Relaxed surfaces of La2ZnSnO6 (P21/c)

Miller indices refer to the conventional cell with roughly a = 5.7 Å, b = 5.8 Å, c = 9.8 Å, beta = 125.1°. A slab's termination, or an adsorbate's site, needn't be the most stable one. Unless it was free, the lattice is the bulk crystal's, which may come from another functional.

A (11-3) slab (16 La, 48 O, 8 Sn and 8 Zn atoms), relaxed in r2SCAN:
80
Lattice="8.078 0 0 0.2097 11.3854 0 0 0 26.6558" pbc="T T F"
O 3.895 1.983 8.049
O 3.972 7.596 7.984
O 8.042 3.822 8.077
O 0.312 9.534 8.152
O 6.109 0.3 8.599
La 6.19 2.787 8.849
La 1.919 2.911 8.957
La 6.469 8.669 9.008
Sn 4.146 0.281 9.066
O 2.24 5.314 9.131
Zn 8.13 5.532 9.098
Sn 4.199 5.966 9.052
O 6.253 6.271 9.072
La 2.26 8.77 9.112
Zn 8.245 11.258 9.15
O 2.09 0.069 9.365
O 4.492 9.805 9.852
O 4.666 4.223 10.05
O 7.925 1.745 10.162
O 0.521 7.402 10.181
O 3.927 6.896 10.842
O 7.734 10.167 10.794
O 4.37 1.178 10.867
O 7.945 4.628 10.926
O 2.115 2.994 11.379
La 2.067 5.608 11.702
La 5.975 5.635 11.805
O 2.203 9.143 11.754
La 2.302 0.125 11.911
Sn 0.128 2.859 11.911
Zn 4.129 2.894 11.933
Sn 0.215 8.549 11.885
Zn 4.217 8.583 11.919
O 6.284 8.035 11.991
La 6.211 0.198 12.101
O 6.192 2.82 12.381
O 0.377 1.096 12.929
O 3.886 4.638 12.984
O 4.575 10.301 13.001
O 0.725 6.976 13.103
O 3.591 1.59 13.553
O 0.43 3.927 13.672
O 3.939 7.469 13.727
O 8.028 9.65 13.654
O 6.202 5.746 14.275
La 6.183 8.367 14.555
O 6.11 0.531 14.665
Zn 0.187 5.672 14.723
Sn 4.187 5.706 14.745
La 2.013 8.44 14.745
Zn 0.309 11.367 14.737
Sn 4.101 0.016 14.771
La 6.419 2.93 14.851
O 2.323 10.808 14.902
La 2.249 2.958 14.954
O 2.201 5.572 15.277
O 4.449 3.938 15.729
O 0.389 1.67 15.814
O 8.024 7.387 15.788
O 4.87 9.784 15.862
O 3.795 1.163 16.475
O 4.469 6.821 16.494
O 7.728 4.342 16.606
O 8.111 10.145 16.804
O 2.226 8.496 17.291
O 2.076 3.251 17.525
Zn 4.359 8.692 17.506
La 2.266 11.181 17.544
O 6.141 2.295 17.583
Sn 0.117 2.599 17.604
Zn 4.264 3.033 17.558
Sn 0.169 8.284 17.59
La 6.134 11.281 17.648
La 2.397 5.654 17.699
La 6.204 5.779 17.807
O 6.285 8.265 18.057
O 4.213 10.417 18.504
O 4.352 4.743 18.579
O 0.421 6.583 18.607
O 0.344 0.969 18.672

A (010) slab (8 La, 24 O, 4 Sn and 4 Zn atoms), relaxed in r2SCAN:
40
Lattice="5.6464 0 0 0.036 8.0512 0 0 0 26.7136" pbc="T T F"
O 3.773 0.125 8.143
O 3.867 3.882 8.056
O 0.562 2.033 8.768
La 2.997 6.14 8.759
Zn 5.514 0.147 9.104
Sn 5.569 3.924 9.092
O 5.349 5.991 9.124
La 2.888 1.986 9.165
O 1.681 4.39 10.025
O 1.706 7.673 10.164
O 4.587 3.612 10.829
O 4.548 0.37 10.872
La 0.148 6.048 11.576
O 2.295 1.999 11.704
Sn 2.818 0.028 11.888
Zn 2.831 3.987 11.853
O 3.355 6.058 11.944
La 5.607 1.993 12.287
O 1.206 7.662 13.041
O 1.135 4.414 13.078
O 3.941 0.388 13.636
O 4.012 3.636 13.673
La 2.802 6.019 14.427
O 0.514 2.032 14.769
Sn 5.659 4.054 14.826
Zn 5.672 8.013 14.861
O 5.136 6.025 15.01
La 2.953 2.022 15.138
O 1.743 4.396 15.841
O 1.782 7.638 15.885
O 4.511 3.647 16.549
O 4.486 0.364 16.689
La 0.082 6.012 17.549
O 2.508 1.966 17.589
Zn 2.709 4.173 17.61
Sn 2.764 7.949 17.622
O 3.403 6.059 17.945
La 0.156 2.115 17.955
O 0.967 4.151 18.571
O 1.062 7.908 18.657

A (011) slab (24 La, 72 O, 12 Sn and 12 Zn atoms), relaxed in r2SCAN:
120
Lattice="11.2928 0 0 -5.6104 9.9093 0 0 0 29.721" pbc="T T F"
Zn 5.448 3.536 8.423
Zn 2.38 8.3 8.525
O 1.31 9.832 8.451
O 4.495 5.086 8.688
O 1.899 6.535 8.677
O -4.55 9.27 8.722
La 2.508 1.277 8.772
O 7.258 3.674 8.99
La 8.494 1.695 9.088
O 4.843 1.915 9.143
O 1.906 3.482 9.122
O -3.2 6.666 9.105
O -0.545 1.738 9.211
O -1.108 4.654 9.218
La 5.868 7.004 9.236
La -0.42 6.801 9.266
O 3.941 8.93 9.439
O -1.612 9.112 9.413
Sn 2.807 5.102 9.901
Sn 5.611 0.185 10.076
Sn 8.424 4.991 10.13
Sn 11.207 0.059 10.214
O 1.633 1.039 10.923
O 7.181 1.179 10.944
La 0.149 3.326 10.909
O 0.555 8.31 11.007
O 3.92 6.39 11.125
O 1.18 5.473 11.224
O 6.782 5.356 11.337
O 6.152 8.279 11.293
La 5.608 3.25 11.422
O 8.931 3.429 11.388
O -1.731 6.335 11.43
O 3.35 3.645 11.463
La -2.743 8.54 11.511
La 2.867 8.457 11.656
O 10.031 0.633 11.783
O 4.51 0.768 11.783
Zn 2.778 1.788 12.496
Zn -0.01 6.729 12.487
Zn 5.634 6.695 12.493
Zn 8.48 1.772 12.579
O 1.11 2.841 13.225
O 6.816 2.78 13.349
La 2.691 4.933 13.368
La 8.437 4.938 13.449
O 2.244 0.004 13.549
O 7.903 0.029 13.595
O 5.1 5.11 13.717
O 1.688 7.14 13.667
O 4.474 8.035 13.697
O -1.152 8.082 13.687
O -3.949 7.062 13.76
La -0.085 0.296 13.894
La 5.529 0.298 13.945
O -0.529 5.204 13.872
O 4.021 2.423 14.112
O 9.618 2.467 14.167
Sn -0.018 3.465 14.861
Sn 5.628 3.465 14.861
Sn -2.823 8.42 14.861
Sn 2.823 8.42 14.861
O 1.639 4.463 15.554
O 7.236 4.507 15.609
O 0.493 1.726 15.849
La 0.049 6.634 15.827
La 5.728 6.632 15.776
O 6.157 1.82 16.004
O -4.494 8.757 16.034
O 1.172 8.804 16.024
O -1.697 9.777 15.961
O 3.354 6.9 16.126
O 3.959 9.699 16.054
O -2.28 6.926 16.172
La 2.819 1.992 16.272
La 8.565 1.997 16.353
O 4.44 4.15 16.372
O -1.146 4.089 16.496
Zn 2.777 5.158 17.142
Zn -0.026 0.201 17.234
Zn 5.623 0.235 17.228
Zn -2.814 5.142 17.225
O 6.747 6.162 17.938
O 1.226 6.297 17.938
La 2.779 8.382 18.065
La -2.903 8.299 18.21
O 1.695 0.595 18.291
O 7.907 3.285 18.258
O 2.326 3.501 18.333
La 5.649 3.68 18.299
O 4.474 1.574 18.384
O -0.506 8.56 18.428
O 10.077 1.457 18.497
O 7.337 0.54 18.596
O 5.091 8.529 18.714
La -0.185 3.604 18.812
O 4.076 5.751 18.777
O -1.669 5.891 18.798
Sn 0.05 6.871 19.507
Sn 2.833 1.939 19.591
Sn 5.646 6.745 19.645
Sn 8.45 1.828 19.82
O -4.034 7.727 20.308
O 1.705 7.909 20.282
La 0.384 0.129 20.455
O 1.071 2.275 20.503
O 0.509 5.192 20.51
La -0.222 9.835 20.485
O 3.164 0.264 20.616
O -1.942 3.447 20.599
O 6.414 5.015 20.578
La 2.763 5.235 20.633
O 3.999 3.256 20.731
La -2.544 5.653 20.949
O 9.358 0.395 21.044
O 6.762 1.844 21.033
O -1.096 7.57 20.999
Zn 3.267 8.539 21.196
Zn 5.808 3.393 21.298
O 4.336 7.007 21.27

A (111) slab (16 La, 48 O, 8 Sn and 8 Zn atoms), relaxed in r2SCAN:
80
Lattice="8.078 0 0 -0.1594 11.4218 0 0 0 26.6886" pbc="T T F"
O 8.007 4.724 8.042
O 0.102 10.467 8.11
O 4.131 0.848 8.169
O 3.93 6.643 8.181
O 6.147 8.37 8.583
La 6.029 5.897 8.869
La 2.028 5.816 9.021
La 6.262 0.042 9.061
O 6.261 2.455 9.112
Zn 4.119 2.583 9.088
Sn 0.128 3.061 9.11
La 2.189 11.279 9.121
O 2.201 3.37 9.164
Zn 4.185 8.38 9.151
Sn -0.039 8.769 9.153
O 2.014 8.638 9.41
O 0.543 1.258 9.993
O 7.954 6.913 10.046
O 4.306 10.238 10.132
O 4.665 4.503 10.298
O 7.585 9.812 10.805
O 3.875 1.691 10.908
O 7.988 3.957 10.915
O 4.437 7.431 10.927
O 2.195 5.684 11.41
La 5.988 2.943 11.802
La 2.062 3.003 11.772
Zn 0.205 0.014 11.864
O 6.22 0.524 11.883
Zn 0.156 5.729 11.922
Sn 4.193 5.685 11.944
O 2.086 10.861 11.85
Sn 4.077 11.365 11.899
La 2.354 8.46 11.993
La 6.282 8.389 12.141
O 6.192 5.756 12.457
O 3.876 3.979 13.031
O 0.406 7.508 12.987
O 4.481 9.69 13.015
O 0.694 1.588 13.117
O 3.697 6.9 13.572
O 3.985 0.98 13.701
O 0.516 4.509 13.658
O 7.829 10.219 13.673
O 6.277 2.732 14.232
La 6.187 0.099 14.548
La 2.038 0.028 14.696
Sn 0.198 2.803 14.745
Zn 4.236 2.758 14.767
O 6.25 7.964 14.806
Sn 0.155 8.545 14.79
Zn 4.186 8.474 14.825
O 2.146 9.048 14.838
La 2.33 5.485 14.916
La 6.482 5.545 14.887
O 2.196 2.804 15.279
O 8.032 1.056 15.762
O 4.481 4.531 15.774
O 0.517 6.797 15.781
O 4.725 10.098 15.884
O 7.805 3.985 16.39
O 4.515 1.575 16.642
O -0.074 9.671 16.557
O 3.848 7.23 16.696
O 2.218 11.271 17.278
Zn 0.207 0.108 17.538
O 2.19 5.117 17.525
Sn 4.271 11.14 17.536
Sn 4.263 5.427 17.579
Zn 0.272 5.905 17.6
O 6.209 6.032 17.577
La 6.207 8.446 17.627
La 2.043 8.631 17.568
La 2.364 2.672 17.667
La 6.441 2.591 17.819
O 6.322 0.118 18.106
O 0.462 1.845 18.507
O 0.261 7.64 18.52
O 4.462 3.764 18.646
O 4.13 9.443 18.579
